Relaxed structures from a DFT study of these cases:
- bulk polar (Pca21) Hf0.5Zr0.5O2; ordered alloy, stress-free
- bulk rock-salt TiN; stress-free
- a shorted capacitor of polar (Pca21) Hf0.5Zr0.5O2 (001) between Ti-ended TiN(111) electrodes; 8 cation planes thick, ordered alloy, rock-salt TiN strained to fit the film, abrupt single-domain model

They can include metastable forms, forms that only their symmetry keeps from distorting, and reference structures, such as a clean host or a free molecule. Many lattices were held, and may come from another functional. Learned potentials proposed many of the starting structures, and made any amorphous part.

A periodic stack of film and electrode (24 Hf, 30 N, 99 O, 40 Ti and 24 Zr atoms), relaxed in r2SCAN+rVV10 with its third lattice vector free:
217
Lattice="5.2453 0 0 0.0046 15.1053 0 0.9495 1.5441 30.0974" pbc="T T T"
Hf 5.202 9.86 0.015
Zr 2.597 12.526 0.048
O 0.82 1.451 0.712
O 3.476 5.886 0.677
O 0.848 6.52 0.744
O 3.442 0.789 0.809
O 3.502 10.932 0.815
O 0.863 11.479 0.789
O 4.094 3.444 1.039
O 1.459 3.878 1.054
O 4.116 8.505 1.125
O 1.469 13.905 1.115
O 1.478 8.895 1.23
O 4.144 13.559 1.196
Hf 0.199 2.481 2.405
Zr 2.823 4.858 2.398
Hf 0.239 7.532 2.479
Zr 2.844 9.884 2.513
Hf 0.222 12.552 2.479
Zr 2.839 14.914 2.495
O 1.933 1.495 3.185
O 4.587 5.859 3.183
O 1.963 6.528 3.207
O 1.979 11.57 3.236
O 4.581 0.84 3.251
O 4.613 10.891 3.272
O 3.872 3.491 3.643
O 1.232 3.853 3.652
O 3.908 8.506 3.724
O 3.899 13.541 3.742
O 1.246 13.918 3.722
O 1.263 8.889 3.763
Hf 5.132 4.834 4.947
Zr 2.51 2.479 4.955
Zr 2.511 7.514 5.014
Hf 5.14 9.864 5.03
Zr 2.52 12.551 5.027
Hf 5.129 14.902 5.003
O 3.369 0.775 5.706
O 0.754 1.475 5.718
O 3.384 5.812 5.683
O 0.748 6.512 5.728
O 3.389 10.852 5.751
O 0.765 11.535 5.779
O 4.096 3.461 6.203
O 1.451 3.852 6.206
O 4.091 8.495 6.282
O 1.452 8.883 6.292
O 4.097 13.53 6.282
O 1.449 13.916 6.273
Hf 5.458 2.492 7.486
Zr 2.834 4.844 7.493
Hf 5.477 7.529 7.535
Hf 5.472 12.562 7.55
Zr 2.847 14.91 7.533
Zr 2.846 9.874 7.56
O 4.605 0.802 8.249
O 1.972 1.515 8.196
O 4.609 5.838 8.217
O 1.985 6.556 8.228
O 4.603 10.884 8.312
O 1.975 11.57 8.283
O 3.9 3.471 8.738
O 1.256 3.863 8.741
O 3.918 8.508 8.827
O 1.271 8.896 8.833
O 3.91 13.537 8.813
O 1.27 13.926 8.817
Zr 2.508 2.478 10.008
Hf 5.129 4.837 10.009
Zr 2.509 7.529 10.081
Hf 5.14 9.855 10.094
Zr 2.524 12.559 10.091
Hf 5.123 14.888 10.063
O 3.35 0.763 10.739
O 0.731 1.487 10.724
O 3.357 5.793 10.673
O 0.741 6.524 10.792
O 3.406 10.864 10.841
O 0.775 11.529 10.856
O 4.072 3.466 11.258
O 1.423 3.844 11.253
O 4.102 8.498 11.377
O 1.455 8.897 11.381
O 4.094 13.525 11.356
O 1.444 13.915 11.351
Hf 5.441 2.482 12.517
Zr 2.8 4.844 12.496
Hf 5.515 7.534 12.631
Zr 2.876 9.881 12.642
Hf 5.482 12.558 12.612
Zr 2.833 14.949 12.601
O 4.616 0.775 13.245
O 1.928 1.527 13.228
O 4.57 5.839 13.202
O 2.043 6.586 13.243
O 1.983 11.573 13.406
O 4.615 10.896 13.458
O 3.854 3.478 13.778
O 1.218 3.875 13.772
O 3.981 8.499 13.926
O 1.346 8.949 13.945
O 3.928 13.503 13.892
O 1.278 13.947 13.891
Hf 5.028 4.815 14.979
Zr 2.407 2.566 15.121
Hf 5.024 14.887 15.113
Zr 2.512 7.53 15.188
Hf 5.143 9.792 15.198
Zr 2.49 12.668 15.168
O 0.747 6.553 15.524
O 3.25 15.86 15.541
O 0.676 1.398 15.911
O 3.593 6.028 16.06
O 3.778 11.169 16.125
O 1.122 11.304 16.107
O 3.978 3.522 16.279
O 1.237 4.035 16.274
O 1.168 13.819 16.391
O 3.924 8.655 16.459
O 3.847 13.71 16.537
O 1.294 8.749 16.559
Zr 2.301 15.375 17.319
Hf 5.197 7.129 17.39
Zr 2.538 10.108 17.544
Hf 5.149 12.389 17.491
Hf 5.471 2.686 17.564
Zr 2.699 4.58 17.708
O 1.599 6.252 18.142
O 4.208 5.936 18.702
O 0.82 10.711 18.724
O 0.837 1.197 18.817
O 3.499 11.897 18.753
O 3.807 3.013 18.872
O 3.355 8.964 18.981
O 0.76 13.505 18.966
O 3.395 15.067 19
Ti 4.326 1.424 20.216
Ti 1.79 3.043 20.165
Ti 4.283 4.518 20.235
Ti 1.636 6 20.163
Ti 4.24 7.532 20.233
Ti 1.672 8.991 20.245
Ti 4.269 10.502 20.209
Ti 1.694 11.997 20.203
Ti 4.282 13.577 20.226
Ti 1.635 15.022 20.261
N 2.57 1.472 21.291
N 5.228 2.983 21.286
N 5.206 6.011 21.323
N 2.505 7.484 21.329
N 5.154 9.002 21.329
N 2.544 10.496 21.333
N 5.19 12.027 21.295
N 2.541 13.516 21.326
N 2.571 4.516 21.367
N 5.158 15.043 21.354
Ti 0.823 1.46 22.49
Ti 3.443 2.975 22.525
Ti 0.839 4.481 22.514
Ti 3.428 6.01 22.512
Ti 0.809 7.499 22.54
Ti 3.4 9.015 22.537
Ti 0.808 10.521 22.509
Ti 3.434 12.004 22.494
Ti 0.799 13.543 22.5
Ti 3.439 15.041 22.494
N 4.301 1.479 23.735
N 1.682 2.985 23.74
N 1.686 12.015 23.738
N 4.309 13.529 23.731
N 1.682 15.061 23.739
N 4.314 4.494 23.753
N 1.685 6.003 23.77
N 4.299 7.507 23.774
N 1.671 9.01 23.786
N 4.305 10.505 23.753
Ti 5.158 15.082 24.947
Ti 2.541 1.473 24.975
Ti 5.194 2.981 24.993
Ti 2.556 4.494 25.002
Ti 5.169 5.997 25.023
Ti 2.56 7.505 25.032
Ti 5.181 9.008 25.033
Ti 2.575 10.514 24.997
Ti 5.17 12.021 24.983
Ti 2.56 13.552 24.961
N 3.457 12.038 26.135
N 0.835 13.546 26.121
N 3.415 15.057 26.142
N 6.019 1.478 26.174
N 3.413 2.981 26.182
N 0.838 4.503 26.199
N 3.451 5.979 26.249
N 6.037 7.512 26.222
N 3.426 9.01 26.217
N 6.045 10.518 26.213
Ti 1.739 12.031 27.235
Ti 4.346 13.534 27.206
Ti 1.67 15.081 27.239
Ti 4.223 1.457 27.293
Ti 1.619 2.988 27.318
Ti 4.356 4.439 27.298
Ti 1.705 6.03 27.296
Ti 4.308 7.502 27.35
Ti 1.693 9.017 27.372
Ti 4.245 10.549 27.35
O 5.249 12.126 28.423
O 2.628 13.582 28.402
O 5.165 2.841 28.567
O 5.054 15.089 28.632
O 2.39 16.51 28.571
O 2.394 10.618 28.689
Zr 3.501 3.967 30.03
Zr 3.47 9.044 30.043
Hf 6.04 16.535 30.007
Hf 6.122 6.463 30.062

A periodic stack of film and electrode (24 Hf, 30 N, 99 O, 40 Ti and 24 Zr atoms), relaxed in r2SCAN+rVV10 with its third lattice vector free:
217
Lattice="5.2453 0 0 0.0046 15.1053 0 -1.6291 7.1722 30" pbc="T T T"
O 0.846 6.732 0.717
O 3.468 11.179 0.701
O 3.464 1.142 0.786
O 0.813 1.66 0.789
O 3.454 6.12 0.831
O 0.8 11.836 0.861
O 1.474 9.191 1.037
O 1.441 4.099 1.088
O 4.126 8.772 1.075
O 4.063 13.795 1.084
O 4.108 3.771 1.181
O 1.449 14.189 1.203
Hf 0.184 7.771 2.42
Zr 2.801 10.194 2.435
Hf 0.18 2.75 2.461
Zr 2.801 5.092 2.495
Hf 0.187 12.872 2.505
Zr 2.795 15.197 2.481
O 4.568 1.093 3.249
O 1.941 1.782 3.217
O 1.924 6.803 3.187
O 4.541 11.188 3.222
O 1.915 11.836 3.25
O 4.553 6.149 3.254
O 3.86 3.747 3.733
O 1.205 4.13 3.702
O 3.843 8.805 3.665
O 1.197 9.16 3.656
O 3.854 13.831 3.714
O 1.225 14.217 3.758
Zr 2.474 2.751 5.017
Hf -0.15 5.108 5.004
Zr 2.484 7.793 4.969
Hf -0.145 10.147 4.965
Zr 2.474 12.828 5.026
Hf -0.153 15.183 5.021
O 0.709 1.754 5.749
O 3.344 6.096 5.708
O 0.731 6.786 5.737
O 3.358 11.127 5.713
O 0.717 11.818 5.75
O 3.338 16.156 5.727
O 4.068 8.775 6.232
O 1.425 9.165 6.229
O 4.053 3.74 6.263
O 1.408 4.128 6.251
O 4.054 13.804 6.276
O 1.407 14.196 6.282
Hf 0.177 2.769 7.539
Zr 2.798 5.118 7.527
Hf 0.195 7.815 7.506
Zr 2.812 10.161 7.518
Hf 0.193 12.841 7.544
Zr 2.803 15.18 7.55
O 4.564 6.138 8.249
O 1.932 6.822 8.25
O 1.954 11.863 8.236
O 1.945 16.894 8.232
O 4.572 11.152 8.265
O 4.559 16.188 8.275
O 3.865 3.758 8.777
O 1.226 4.142 8.779
O 3.878 8.789 8.785
O 1.234 9.177 8.787
O 3.879 13.815 8.817
O 1.232 14.21 8.814
Hf -0.138 5.122 10.028
Zr 2.486 2.735 10.064
Zr 2.489 7.807 10.054
Hf -0.143 10.138 10.053
Zr 2.478 12.846 10.085
Hf -0.166 15.17 10.083
O 0.691 16.88 10.743
O 3.367 6.123 10.769
O 0.746 6.783 10.83
O 3.363 11.132 10.787
O 0.729 11.818 10.772
O 3.364 16.18 10.833
O 4.055 3.773 11.268
O 1.411 4.138 11.302
O 4.08 8.773 11.341
O 1.435 9.165 11.341
O 1.393 14.2 11.338
O 4.034 13.814 11.369
Hf 0.172 17.9 12.536
Zr 2.811 5.12 12.56
Hf 0.237 7.818 12.602
Zr 2.853 10.147 12.606
Hf 0.193 12.818 12.577
Zr 2.78 15.142 12.709
O 1.879 16.907 13.155
O 1.957 11.839 13.322
O -0.669 6.155 13.368
O 1.942 6.787 13.398
O -0.635 11.102 13.351
O 4.466 16.322 13.515
O 3.908 3.774 13.746
O 1.286 4.104 13.832
O 1.148 14.2 13.833
O 3.96 8.742 13.897
O 1.334 9.181 13.902
O 3.947 13.681 13.882
Zr 2.554 17.662 14.972
Hf -0.091 5.062 15.058
Hf -0.138 10.094 15.14
Zr 2.407 12.949 15.111
Zr 2.505 7.812 15.189
Hf -0.444 15.155 15.178
O 3.798 11.463 16.022
O 0.96 16.551 15.974
O 3.868 3.929 16.146
O 1.219 6.371 16.086
O 3.856 6.447 16.114
O 1.149 11.48 16.07
O 0.955 13.953 16.316
O 1.192 8.947 16.437
O 3.864 8.954 16.416
O 1.268 18.947 16.351
O 3.724 16.571 16.467
O 3.684 13.926 16.585
Zr 2.209 15.344 17.242
Zr 2.552 5.168 17.448
Hf -0.059 7.533 17.391
Hf -0.157 12.513 17.42
Hf -0.146 17.935 17.441
Zr 2.549 10.267 17.541
O 0.766 10.924 18.665
O 3.418 12.169 18.688
O 0.842 16.597 18.692
O 3.382 18.282 18.677
O 0.742 13.761 18.842
O 3.318 15.271 18.951
Ti -1.011 19.813 19.941
Ti 1.587 6.254 19.99
Ti 1.543 9.285 20.044
Ti -0.987 10.711 20
Ti 1.689 18.313 19.995
Ti -1.06 7.716 20.062
Ti 1.63 12.245 20.069
Ti -1.032 13.762 20.11
Ti 1.557 15.271 20.143
Ti -1.046 16.792 20.078
N -0.155 6.223 21.106
N 2.435 7.745 21.105
N -0.124 18.309 21.128
N 2.484 19.826 21.14
N -0.178 9.228 21.156
N 2.486 10.738 21.175
N -0.138 12.251 21.168
N 2.466 13.766 21.211
N -0.172 15.278 21.21
N 2.47 16.803 21.18
Ti 3.345 6.213 22.321
Ti 0.733 7.718 22.329
Ti 3.334 9.226 22.33
Ti 3.35 18.328 22.348
Ti 0.704 19.826 22.31
Ti 0.696 10.748 22.36
Ti 3.357 12.251 22.368
Ti 0.736 13.764 22.387
Ti 3.362 15.29 22.366
Ti 0.731 16.808 22.363
N 1.595 6.213 23.575
N -1.028 7.718 23.579
N 1.598 9.231 23.574
N -1.03 10.739 23.589
N 1.592 12.25 23.595
N -1.027 13.767 23.598
N 1.6 15.298 23.597
N -1.022 16.824 23.59
N 1.602 18.329 23.577
N -1.024 19.824 23.585
Ti -0.147 6.205 24.83
Ti 2.471 7.72 24.829
Ti -0.145 9.247 24.815
Ti 2.474 10.762 24.809
Ti -0.159 12.26 24.847
Ti 2.464 13.758 24.841
Ti -0.16 15.292 24.819
Ti 2.47 16.814 24.844
Ti -0.132 18.33 24.837
Ti 2.457 19.831 24.844
N 0.753 7.729 25.984
N 3.377 9.231 25.984
N 0.716 10.748 26.009
N 3.306 12.263 26.032
N 0.719 13.782 26.019
N 3.364 15.288 25.989
N 0.742 16.817 25.987
N 0.719 19.829 26.031
N 3.33 18.32 26.063
N 3.33 21.321 26.056
Ti -0.958 7.73 27.086
Ti 1.638 9.231 27.07
Ti -1.045 10.759 27.117
Ti -1.037 13.777 27.106
Ti 1.629 15.324 27.064
Ti -0.965 16.784 27.088
Ti 1.534 12.255 27.151
Ti 1.524 18.319 27.186
Ti -1.007 19.813 27.171
Ti 1.554 21.343 27.184
O 2.562 7.804 28.291
O -0.058 9.272 28.297
O -0.116 15.293 28.309
O -0.296 12.25 28.426
O 2.471 13.748 28.434
O 2.477 16.711 28.361
O 2.378 10.837 28.54
O -0.193 18.244 28.502
O -0.293 21.404 28.556
Hf 3.43 12.347 29.878
Hf 3.548 17.456 29.943
Zr 0.815 19.912 29.89
Hf 3.531 7.225 29.992
Zr 0.914 9.885 29.995
Zr 0.963 14.889 29.984
